Relaxed structures: Pna21 MgSiN2(010) on F-43m GaP(110)

3 cells of MgSiN2(010) on 4 of GaP(110), with [100] along [001]; the film is strained by +3.3% and +3.0% in the plane and −2.2% along its normal. The learned potential PET-MAD placed the film on the substrate, for up to three pairs of terminations. DFT then relaxed up to 6 Å on each side of the interface, with the rest of the substrate held and the rest of the film rigid, and the same atoms of each slab alone.

The interface (40 Ga, 36 Mg, 72 N, 40 P and 36 Si atoms), relaxed in r2SCAN+rVV10:
224
Lattice="0 5.4344 0 -15.3709 0 0 0 0 50.4" pbc="T T F"
P -11.534 1.202 6.851
P -7.692 1.202 6.851
P -3.849 1.202 6.851
P -0.006 1.202 6.851
Ga -13.455 2.338 7.451
Ga -9.613 2.338 7.451
Ga -5.77 2.338 7.451
Ga -1.927 2.338 7.451
Ga -11.529 0.001 8.9
Ga -7.686 0.001 8.9
Ga -3.843 0.001 8.9
Ga -0.001 0.001 8.9
P -13.452 4.078 8.986
P -9.609 4.078 8.986
P -5.766 4.078 8.986
P -1.924 4.078 8.986
P -11.529 1.336 10.877
P -7.686 1.336 10.877
P -3.843 1.336 10.877
P -0.001 1.336 10.877
Ga -13.448 2.704 10.915
Ga -9.606 2.704 10.915
Ga -5.763 2.704 10.915
Ga -1.92 2.704 10.915
Ga -11.528 0 12.813
Ga -7.685 0 12.813
Ga -3.843 0 12.813
Ga 0 0 12.813
P -13.45 4.076 12.813
P -9.607 4.076 12.813
P -5.764 4.076 12.813
P -1.921 4.076 12.813
P -11.528 1.359 14.735
P -7.685 1.359 14.735
P -3.843 1.359 14.735
P 0 1.359 14.735
Ga -13.45 2.717 14.735
Ga -9.607 2.717 14.735
Ga -5.764 2.717 14.735
Ga -1.921 2.717 14.735
Ga -11.528 0 16.656
Ga -7.685 0 16.656
Ga -3.843 0 16.656
Ga 0 0 16.656
P -13.45 4.076 16.656
P -9.607 4.076 16.656
P -5.764 4.076 16.656
P -1.921 4.076 16.656
P -11.528 1.359 18.577
P -7.685 1.359 18.577
P -3.843 1.359 18.577
P 0 1.359 18.577
Ga -13.45 2.717 18.577
Ga -9.607 2.717 18.577
Ga -5.764 2.717 18.577
Ga -1.921 2.717 18.577
Ga -3.843 0.052 20.529
P -13.468 4.059 20.468
P -9.602 4.067 20.484
P -5.755 4.084 20.548
P -1.946 4.1 20.506
Ga -11.537 5.401 20.46
Ga -7.67 5.432 20.538
Ga -0.033 5.411 20.471
Ga -13.47 2.545 22.255
Ga -9.649 2.609 22.312
P -11.55 1.183 22.409
P -0.102 1.339 22.376
P -3.784 1.522 22.405
P -7.639 1.364 22.497
Ga -1.87 2.898 22.518
Ga -5.713 2.857 22.577
P -13.676 3.847 24.126
Ga -3.789 0.248 24.315
Ga -8.694 0.333 24.316
P -9.732 3.774 24.296
Ga -15.054 0.195 24.366
Ga -11.774 5.127 24.395
P -5.421 4.106 24.559
P -1.813 4.335 24.577
N -14.855 1.293 25.921
N -9.175 1.119 25.962
N -4.121 1.26 25.99
N -2.218 3.359 26.044
Si -14.014 2.796 26.125
Si -4.045 2.97 26.083
Mg -6.339 1.004 26.158
Mg -1.555 1.285 26.21
Si -8.836 2.791 26.222
Mg -11.317 1.128 26.31
N -7.175 2.893 26.477
N -12.405 2.784 26.633
N -14.919 3.701 27.336
Mg -14.039 0.159 27.533
N -9.742 3.52 27.514
N -4.622 3.608 27.561
Si -1.254 3.828 27.597
Mg -8.905 0.001 27.702
Mg -3.877 0.097 27.713
Si -11.493 3.642 27.784
Si -6.376 3.662 27.77
N -1.757 0.03 27.868
N -6.788 5.378 27.932
N -11.921 5.354 27.971
N -1.712 2.715 28.904
Si -1.207 1.014 29.223
N -11.857 2.669 29.228
N -6.787 2.678 29.177
Mg -14.027 2.864 29.204
Si -11.452 0.949 29.33
Si -6.345 0.972 29.31
Mg -8.969 2.781 29.317
Mg -3.848 2.815 29.294
N -14.828 0.905 29.41
N -9.69 0.834 29.454
N -4.593 0.882 29.469
N -2.017 0.373 30.636
N -12.275 0.308 30.714
N -7.141 0.309 30.7
Si -14.023 0.237 30.841
Mg -1.258 3.834 30.797
Si -8.889 0.214 30.863
Si -3.772 0.235 30.852
Mg -11.493 3.828 30.877
Mg -6.384 3.822 30.862
N -14.478 3.953 31.031
N -9.354 3.953 31.031
N -4.231 3.953 31.031
N -14.478 1.236 32.239
N -9.355 1.236 32.239
N -4.231 1.236 32.239
Mg -11.51 1.107 32.438
Mg -6.386 1.107 32.438
Mg -1.263 1.107 32.438
Si -14.023 2.948 32.42
Si -8.899 2.948 32.42
Si -3.776 2.948 32.42
N -12.274 3.051 32.606
N -7.151 3.051 32.606
N -2.027 3.051 32.606
N -14.835 3.601 33.819
N -9.712 3.601 33.819
N -4.588 3.601 33.819
Mg -14.073 0.112 33.984
Mg -8.949 0.112 33.984
Mg -3.825 0.112 33.984
Si -11.46 3.703 34.003
Si -6.337 3.703 34.003
Si -1.213 3.703 34.003
N -11.913 5.417 34.183
N -6.79 5.417 34.183
N -1.666 5.417 34.183
N -11.915 2.699 35.392
N -6.792 2.699 35.392
N -1.668 2.699 35.392
Si -11.46 0.986 35.573
Si -6.337 0.986 35.573
Si -1.213 0.986 35.573
Mg -14.073 2.828 35.592
Mg -8.949 2.828 35.592
Mg -3.826 2.828 35.592
N -14.836 0.883 35.758
N -9.713 0.883 35.758
N -4.589 0.883 35.758
N -12.275 0.333 36.97
N -7.151 0.333 36.97
N -2.028 0.333 36.97
Mg -11.511 3.824 37.137
Mg -6.387 3.824 37.137
Mg -1.264 3.824 37.137
Si -14.024 0.231 37.156
Si -8.9 0.231 37.156
Si -3.776 0.231 37.156
N -14.478 3.953 37.337
N -9.354 3.953 37.337
N -4.231 3.953 37.337
N -14.478 1.236 38.545
N -9.355 1.236 38.545
N -4.231 1.236 38.545
Mg -11.51 1.107 38.743
Mg -6.386 1.107 38.743
Mg -1.263 1.107 38.743
Si -14.023 2.948 38.726
Si -8.899 2.948 38.726
Si -3.776 2.948 38.726
N -12.273 3.047 38.909
N -7.149 3.047 38.909
N -2.025 3.047 38.909
N -14.832 3.587 40.128
N -9.708 3.587 40.128
N -4.585 3.587 40.128
Mg -14.084 0.102 40.241
Mg -8.96 0.102 40.241
Mg -3.836 0.102 40.241
Si -11.459 3.692 40.31
Si -6.335 3.692 40.31
Si -1.211 3.692 40.31
N -11.914 5.409 40.469
N -6.791 5.409 40.469
N -1.667 5.409 40.469
N -11.925 2.688 41.703
N -6.802 2.688 41.703
N -1.678 2.688 41.703
Si -11.49 0.984 41.876
Si -6.367 0.984 41.876
Si -1.243 0.984 41.876
Mg -14.066 2.782 41.961
Mg -8.943 2.782 41.961
Mg -3.819 2.782 41.961
N -14.861 0.901 42.06
N -9.737 0.901 42.06
N -4.613 0.901 42.06
Si -13.965 5.357 43.129
Si -8.841 5.357 43.129
Si -3.717 5.357 43.129
N -12.329 0.283 43.214
N -7.205 0.283 43.214
N -2.081 0.283 43.214
Mg -11.439 3.859 43.431
Mg -6.315 3.859 43.431
Mg -1.192 3.859 43.431
N -14.549 3.908 43.6
N -9.425 3.908 43.6
N -4.302 3.908 43.6

The strained slab of Pna21 MgSiN2(010) alone (36 Mg, 72 N and 36 Si atoms), relaxed in r2SCAN+rVV10:
144
Lattice="0 5.4344 0 -15.3709 0 0 0 0 30.72" pbc="T T F"
N -14.564 1.163 6.552
N -9.441 1.163 6.552
N -4.317 1.163 6.552
Mg -11.456 1.105 6.712
Mg -6.332 1.105 6.712
Mg -1.208 1.105 6.713
N -12.337 2.967 6.929
N -7.214 2.967 6.929
N -2.09 2.967 6.929
Si -13.974 2.613 7.02
Si -8.85 2.613 7.02
Si -3.726 2.613 7.02
N -14.875 3.597 8.081
N -9.751 3.597 8.081
N -4.628 3.597 8.081
Mg -14.078 0.039 8.184
Mg -8.955 0.039 8.184
Mg -3.831 0.039 8.184
Si -11.506 3.675 8.267
Si -6.382 3.675 8.267
Si -1.259 3.675 8.267
N -11.945 5.378 8.442
N -6.821 5.378 8.442
N -1.698 5.378 8.442
N -11.929 2.665 9.673
N -6.806 2.665 9.673
N -1.682 2.665 9.673
Si -11.474 0.948 9.833
Si -6.35 0.949 9.833
Si -1.226 0.949 9.833
Mg -14.099 2.79 9.899
Mg -8.975 2.79 9.899
Mg -3.851 2.79 9.899
N -14.845 0.84 10.012
N -9.721 0.84 10.012
N -4.598 0.841 10.012
N -12.286 0.3 11.235
N -7.162 0.3 11.235
N -2.038 0.3 11.235
Si -14.037 0.201 11.416
Si -8.914 0.201 11.416
Si -3.79 0.201 11.416
Mg -11.525 3.797 11.408
Mg -6.402 3.797 11.408
Mg -1.278 3.797 11.408
N -14.496 3.924 11.603
N -9.372 3.924 11.603
N -4.249 3.924 11.603
N -14.496 1.208 12.811
N -9.373 1.208 12.811
N -4.249 1.208 12.811
Mg -11.528 1.079 13.01
Mg -6.404 1.079 13.01
Mg -1.281 1.079 13.01
Si -14.041 2.92 12.992
Si -8.918 2.92 12.992
Si -3.794 2.92 12.992
N -12.293 3.023 13.178
N -7.169 3.023 13.178
N -2.045 3.023 13.178
N -14.854 3.572 14.39
N -9.73 3.572 14.39
N -4.606 3.572 14.39
Mg -14.091 0.083 14.556
Mg -8.967 0.083 14.556
Mg -3.844 0.083 14.556
Si -11.478 3.675 14.575
Si -6.355 3.675 14.575
Si -1.231 3.675 14.575
N -11.931 5.388 14.755
N -6.808 5.388 14.755
N -1.684 5.388 14.755
N -11.934 2.67 15.964
N -6.81 2.67 15.964
N -1.686 2.67 15.964
Si -11.478 0.958 16.145
Si -6.355 0.958 16.145
Si -1.231 0.958 16.145
Mg -14.091 2.8 16.164
Mg -8.967 2.8 16.164
Mg -3.844 2.8 16.164
N -14.854 0.855 16.33
N -9.731 0.855 16.33
N -4.607 0.855 16.33
N -12.293 0.304 17.541
N -7.17 0.304 17.541
N -2.046 0.304 17.541
Si -14.042 0.202 17.728
Si -8.918 0.202 17.728
Si -3.794 0.202 17.728
Mg -11.529 3.795 17.709
Mg -6.405 3.795 17.709
Mg -1.282 3.795 17.709
N -14.496 3.924 17.909
N -9.372 3.924 17.909
N -4.249 3.924 17.909
N -14.496 1.208 19.117
N -9.373 1.208 19.117
N -4.249 1.208 19.117
Mg -11.528 1.079 19.315
Mg -6.404 1.079 19.315
Mg -1.281 1.079 19.315
Si -14.041 2.92 19.298
Si -8.918 2.92 19.298
Si -3.794 2.92 19.298
N -12.291 3.018 19.48
N -7.167 3.018 19.48
N -2.043 3.018 19.48
N -14.85 3.559 20.7
N -9.726 3.559 20.7
N -4.603 3.559 20.7
Mg -14.102 0.073 20.812
Mg -8.978 0.073 20.812
Mg -3.854 0.073 20.812
Si -11.477 3.663 20.882
Si -6.353 3.663 20.882
Si -1.229 3.663 20.882
N -11.932 5.381 21.041
N -6.809 5.381 21.041
N -1.685 5.381 21.041
N -11.943 2.659 22.274
N -6.82 2.659 22.274
N -1.696 2.659 22.274
Si -11.509 0.955 22.448
Si -6.385 0.955 22.448
Si -1.261 0.955 22.448
Mg -14.084 2.753 22.533
Mg -8.961 2.753 22.533
Mg -3.837 2.753 22.533
N -14.879 0.872 22.632
N -9.755 0.872 22.632
N -4.631 0.872 22.632
Si -13.983 5.329 23.701
Si -8.859 5.329 23.701
Si -3.736 5.329 23.701
N -12.347 0.254 23.786
N -7.223 0.254 23.786
N -2.099 0.254 23.786
Mg -11.457 3.831 24.003
Mg -6.333 3.831 24.003
Mg -1.21 3.831 24.003
N -14.567 3.879 24.172
N -9.443 3.879 24.172
N -4.32 3.879 24.172

The interface (40 Ga, 36 Mg, 72 N, 40 P and 36 Si atoms), relaxed in r2SCAN+rVV10:
224
Lattice="0 5.4344 0 -15.3709 0 0 0 0 50.4" pbc="T T F"
P -11.534 1.202 6.739
P -7.692 1.202 6.739
P -3.849 1.202 6.739
P -0.006 1.202 6.739
Ga -13.455 2.338 7.339
Ga -9.613 2.338 7.339
Ga -5.77 2.338 7.339
Ga -1.927 2.338 7.339
Ga -11.529 0.001 8.789
Ga -7.686 0.001 8.789
Ga -3.843 0.001 8.789
Ga -0.001 0.001 8.789
P -13.452 4.078 8.874
P -9.609 4.078 8.874
P -5.766 4.078 8.874
P -1.924 4.078 8.874
P -11.529 1.336 10.766
P -7.686 1.336 10.766
P -3.843 1.336 10.766
P -0.001 1.336 10.766
Ga -13.448 2.704 10.803
Ga -9.606 2.704 10.803
Ga -5.763 2.704 10.803
Ga -1.92 2.704 10.803
Ga -11.528 0 12.702
Ga -7.685 0 12.702
Ga -3.843 0 12.702
Ga 0 0 12.702
P -13.45 4.076 12.702
P -9.607 4.076 12.702
P -5.764 4.076 12.702
P -1.921 4.076 12.702
P -11.528 1.359 14.623
P -7.685 1.359 14.623
P -3.843 1.359 14.623
P 0 1.359 14.623
Ga -13.45 2.717 14.623
Ga -9.607 2.717 14.623
Ga -5.764 2.717 14.623
Ga -1.921 2.717 14.623
Ga -11.528 0 16.545
Ga -7.685 0 16.545
Ga -3.843 0 16.545
Ga 0 0 16.545
P -13.45 4.076 16.545
P -9.607 4.076 16.545
P -5.764 4.076 16.545
P -1.921 4.076 16.545
P -11.528 1.359 18.466
P -7.685 1.359 18.466
P -3.843 1.359 18.466
P 0 1.359 18.466
Ga -13.45 2.717 18.466
Ga -9.607 2.717 18.466
Ga -5.764 2.717 18.466
Ga -1.921 2.717 18.466
Ga -0.009 5.355 20.319
Ga -11.51 0.026 20.427
Ga -3.869 0.004 20.405
P -13.427 4.073 20.353
P -9.604 4.104 20.398
P -5.784 4.092 20.396
P -1.944 4.053 20.353
Ga -7.691 0.075 20.461
Ga -13.494 2.631 22.18
Ga -1.882 2.579 22.17
P -15.343 1.217 22.25
P -3.849 1.337 22.352
P -11.519 1.361 22.405
P -7.706 1.535 22.375
Ga -5.717 2.828 22.392
Ga -9.678 2.858 22.41
P -1.804 3.816 24.092
Ga -15.302 5.145 24.072
Ga -7.626 0.073 24.223
P -13.436 3.727 24.182
P -9.739 4.411 24.216
Ga -3.526 5.299 24.194
Ga -11.953 0.016 24.322
P -5.735 4.179 24.315
N -2.793 0.585 25.955
N -12.724 0.68 25.996
N -7.738 0.793 26.034
Mg -1.797 2.405 26.141
Mg -12.103 2.601 26.142
Mg -6.868 2.649 26.132
Si -14.443 0.695 26.251
Si -9.359 0.841 26.459
N -10.073 2.36 26.524
Si -4.294 0.791 26.622
N -15.142 2.208 26.581
N -4.953 2.291 26.674
N -15.034 5.035 27.505
N -9.947 5.124 27.586
Mg -1.79 5.196 27.648
N -4.889 5.056 27.688
Si -14.593 3.347 27.764
Si -9.481 3.415 27.789
Mg -12.079 5.289 27.771
Mg -6.98 5.314 27.764
N -2.611 3.293 27.944
N -7.731 3.358 27.949
Si -4.367 3.372 27.871
N -12.841 3.333 27.953
N -10.289 2.809 29.214
N -0.041 2.795 29.215
Mg -14.696 0.817 29.304
N -5.169 2.787 29.299
Mg -4.409 0.847 29.424
Mg -9.552 0.859 29.39
Si -12.048 2.683 29.357
Si -6.928 2.696 29.372
Si -1.789 2.666 29.354
N -2.243 0.937 29.502
N -12.512 0.968 29.534
N -7.404 0.984 29.543
N -12.519 3.686 30.747
N -2.272 3.673 30.744
N -7.417 3.699 30.75
Si -12.067 5.395 30.928
Si -6.944 5.399 30.929
Si -1.809 5.383 30.921
Mg -14.658 3.557 30.965
Mg -9.543 3.568 30.974
Mg -4.402 3.573 31.003
N -10.314 0.062 31.12
N -5.19 0.062 31.12
N -0.067 0.062 31.12
N -12.875 0.611 32.333
N -7.751 0.611 32.333
N -2.628 0.611 32.333
Si -14.623 0.714 32.518
Si -9.5 0.714 32.518
Si -4.376 0.714 32.518
Mg -12.112 2.556 32.499
Mg -6.989 2.556 32.499
Mg -1.865 2.556 32.499
N -15.077 2.427 32.698
N -9.953 2.427 32.698
N -4.829 2.427 32.698
N -15.079 5.144 33.907
N -9.955 5.144 33.907
N -4.831 5.144 33.907
Si -14.623 3.431 34.087
Si -9.5 3.431 34.087
Si -4.376 3.431 34.087
Mg -12.112 5.273 34.107
Mg -6.989 5.273 34.107
Mg -1.865 5.273 34.107
N -12.876 3.328 34.273
N -7.752 3.328 34.273
N -2.629 3.328 34.273
N -10.315 2.778 35.484
N -5.191 2.778 35.484
N -0.067 2.778 35.484
Mg -14.674 0.834 35.652
Mg -9.55 0.834 35.652
Mg -4.427 0.834 35.652
Si -12.063 2.676 35.67
Si -6.939 2.676 35.67
Si -1.816 2.676 35.67
N -12.517 0.963 35.852
N -7.394 0.963 35.852
N -2.27 0.963 35.852
N -12.518 3.681 37.06
N -7.394 3.681 37.06
N -2.27 3.681 37.06
Si -12.063 5.393 37.241
Si -6.939 5.393 37.241
Si -1.815 5.393 37.241
Mg -14.673 3.552 37.258
Mg -9.549 3.552 37.258
Mg -4.426 3.552 37.258
N -10.314 0.062 37.426
N -5.19 0.062 37.426
N -0.067 0.062 37.426
N -12.875 0.611 38.639
N -7.751 0.611 38.639
N -2.628 0.611 38.639
Si -14.623 0.714 38.823
Si -9.5 0.714 38.823
Si -4.376 0.714 38.823
Mg -12.112 2.556 38.804
Mg -6.989 2.556 38.804
Mg -1.865 2.556 38.804
N -15.083 2.422 39.008
N -9.959 2.422 39.008
N -4.836 2.422 39.008
N -15.074 5.144 40.214
N -9.951 5.144 40.214
N -4.827 5.144 40.214
Si -14.619 3.429 40.393
Si -9.495 3.429 40.393
Si -4.372 3.429 40.393
Mg -12.116 5.266 40.377
Mg -6.992 5.266 40.377
Mg -1.869 5.266 40.377
N -12.864 3.311 40.561
N -7.741 3.311 40.561
N -2.617 3.311 40.561
N -10.304 2.785 41.806
N -5.18 2.785 41.806
N -0.057 2.785 41.806
Mg -14.637 0.861 42.007
Mg -9.514 0.861 42.007
Mg -4.39 0.861 42.007
Si -12.054 2.691 41.991
Si -6.93 2.691 41.991
Si -1.806 2.691 41.991
N -12.544 0.991 42.184
N -7.42 0.991 42.184
N -2.297 0.991 42.184
Si -11.832 5.259 43.24
Si -6.709 5.259 43.24
Si -1.585 5.259 43.24
N -12.576 3.736 43.288
N -7.452 3.736 43.288
N -2.329 3.736 43.288
Mg -14.599 3.679 43.528
Mg -9.475 3.679 43.528
Mg -4.351 3.679 43.528
N -10.284 0.048 43.692
N -5.16 0.048 43.692
N -0.037 0.048 43.692

The strained slab of Pna21 MgSiN2(010) alone (36 Mg, 72 N and 36 Si atoms), relaxed in r2SCAN+rVV10:
144
Lattice="0 5.4344 0 -15.3709 0 0 0 0 30.72" pbc="T T F"
N -12.856 0.628 6.535
N -7.732 0.628 6.535
N -2.608 0.628 6.535
Mg -12.048 2.433 6.708
Mg -6.924 2.433 6.708
Mg -1.8 2.433 6.708
Si -14.405 0.843 6.994
Si -9.281 0.843 6.995
Si -4.157 0.843 6.994
N -15.15 2.366 6.955
N -10.026 2.366 6.955
N -4.902 2.366 6.955
N -15.117 5.109 8.05
N -4.87 5.109 8.05
N -9.994 5.109 8.05
Mg -12.087 5.245 8.219
Mg -6.963 5.245 8.219
Mg -1.84 5.245 8.219
Si -14.625 3.411 8.25
Si -9.502 3.411 8.251
Si -4.378 3.411 8.251
N -12.874 3.322 8.43
N -7.75 3.322 8.43
N -2.627 3.321 8.43
N -10.311 2.795 9.681
N -5.187 2.795 9.682
N -0.064 2.795 9.682
Si -12.067 2.674 9.841
Si -6.943 2.674 9.841
Si -1.819 2.674 9.841
Mg -14.689 0.839 9.858
Mg -9.565 0.839 9.858
Mg -4.441 0.839 9.858
N -12.525 0.959 10.019
N -7.402 0.959 10.019
N -2.278 0.959 10.019
N -12.538 3.679 11.227
N -7.414 3.679 11.227
N -2.29 3.679 11.227
Mg -14.678 3.554 11.443
Mg -9.554 3.554 11.443
Mg -4.43 3.554 11.444
Si -12.077 5.387 11.409
Si -6.953 5.388 11.409
Si -1.83 5.387 11.409
N -10.326 0.054 11.6
N -5.202 0.054 11.6
N -0.079 0.054 11.6
N -12.887 0.604 12.813
N -7.763 0.604 12.813
N -2.64 0.604 12.813
Si -14.635 0.706 12.998
Si -9.511 0.706 12.998
Si -4.388 0.706 12.998
Mg -12.124 2.549 12.979
Mg -7 2.549 12.979
Mg -1.877 2.549 12.979
N -15.088 2.42 13.177
N -9.965 2.42 13.177
N -4.841 2.42 13.177
N -15.09 5.136 14.387
N -9.967 5.136 14.387
N -4.843 5.136 14.387
Si -14.635 3.424 14.567
Si -9.512 3.424 14.567
Si -4.388 3.424 14.567
Mg -12.124 5.265 14.587
Mg -7.001 5.265 14.587
Mg -1.877 5.265 14.587
N -12.888 3.321 14.752
N -7.764 3.321 14.752
N -2.64 3.321 14.752
N -10.326 2.77 15.964
N -5.203 2.77 15.964
N -0.079 2.77 15.964
Mg -14.686 0.827 16.132
Mg -9.562 0.827 16.132
Mg -4.439 0.827 16.132
Si -12.075 2.668 16.15
Si -6.951 2.668 16.15
Si -1.828 2.668 16.15
N -12.529 0.956 16.331
N -7.406 0.956 16.331
N -2.282 0.956 16.331
N -12.53 3.674 17.54
N -7.406 3.674 17.54
N -2.282 3.674 17.54
Mg -14.685 3.545 17.738
Mg -9.561 3.545 17.738
Mg -4.438 3.545 17.738
Si -12.075 5.386 17.721
Si -6.951 5.386 17.721
Si -1.827 5.386 17.721
N -10.326 0.054 17.906
N -5.202 0.054 17.906
N -0.079 0.054 17.906
N -12.887 0.604 19.119
N -7.763 0.604 19.119
N -2.64 0.604 19.119
Si -14.635 0.706 19.303
Si -9.511 0.706 19.303
Si -4.388 0.706 19.303
Mg -12.124 2.549 19.284
Mg -7 2.549 19.284
Mg -1.877 2.549 19.284
N -15.095 2.414 19.487
N -9.971 2.414 19.487
N -4.847 2.414 19.487
N -15.086 5.136 20.694
N -9.963 5.136 20.694
N -4.839 5.136 20.694
Si -14.631 3.422 20.873
Si -9.507 3.422 20.873
Si -4.384 3.422 20.873
Mg -12.128 5.258 20.857
Mg -7.004 5.258 20.857
Mg -1.88 5.258 20.857
N -12.876 3.303 21.041
N -7.753 3.303 21.041
N -2.629 3.303 21.041
N -10.316 2.778 22.286
N -5.192 2.778 22.286
N -0.069 2.778 22.286
Mg -14.649 0.854 22.487
Mg -9.525 0.854 22.487
Mg -4.402 0.854 22.487
Si -12.066 2.684 22.471
Si -6.942 2.684 22.471
Si -1.818 2.684 22.471
N -12.556 0.983 22.664
N -7.432 0.983 22.664
N -2.309 0.983 22.664
Si -11.844 5.252 23.72
Si -6.721 5.252 23.72
Si -1.597 5.252 23.72
N -12.588 3.728 23.768
N -7.464 3.728 23.768
N -2.34 3.728 23.768
Mg -14.61 3.672 24.007
Mg -9.487 3.672 24.007
Mg -4.363 3.672 24.007
N -10.296 0.04 24.171
N -5.172 0.04 24.171
N -0.049 0.04 24.171
